Relaxed structures: HfSeS on ZrSe2

In the stack, the two sheets are strained by up to about 3% to share a cell.

The stack (Hf7S7Se21Zr7), relaxed in r2SCAN+rVV10:
42
Lattice="9.9036 0 0 -4.9518 8.5768 0 0 0 23.4888" pbc="T T F"
Se 4.244 0.816 6.976
Se 0.709 2.041 6.976
Se 7.074 3.267 6.976
Se 3.537 4.494 6.976
Se 0 5.718 6.976
Se -3.538 6.943 6.976
Se 2.83 8.169 6.976
Zr 0 0 8.57
Zr 6.368 1.226 8.568
Zr 2.829 2.449 8.567
Zr -0.706 3.676 8.566
Zr 5.658 4.902 8.568
Zr 2.122 6.127 8.566
Zr -1.416 7.35 8.567
Se 4.949 2.858 10.142
Se 2.123 0.404 10.159
Se 8.491 1.638 10.155
Se 1.413 4.083 10.16
Se -2.124 5.312 10.158
Se 4.243 6.536 10.161
Se 0.712 7.759 10.154
S 8.091 0.573 13.523
S 1.723 1.806 13.519
S 5.265 3.031 13.533
S -1.103 4.251 13.52
S 2.434 5.481 13.518
S 5.97 6.706 13.516
S -0.403 7.931 13.523
Hf 0.31 0.17 14.88
Hf 3.846 1.394 14.881
Hf 7.385 2.621 14.881
Hf 1.017 3.846 14.88
Hf 4.554 5.072 14.88
Hf -1.813 6.297 14.88
Hf 1.726 7.521 14.88
Se 5.969 0.986 16.464
Se -0.399 2.212 16.465
Se 3.139 3.437 16.464
Se 6.677 4.664 16.464
Se 0.311 5.888 16.464
Se 3.847 7.113 16.465
Se -2.52 8.339 16.465
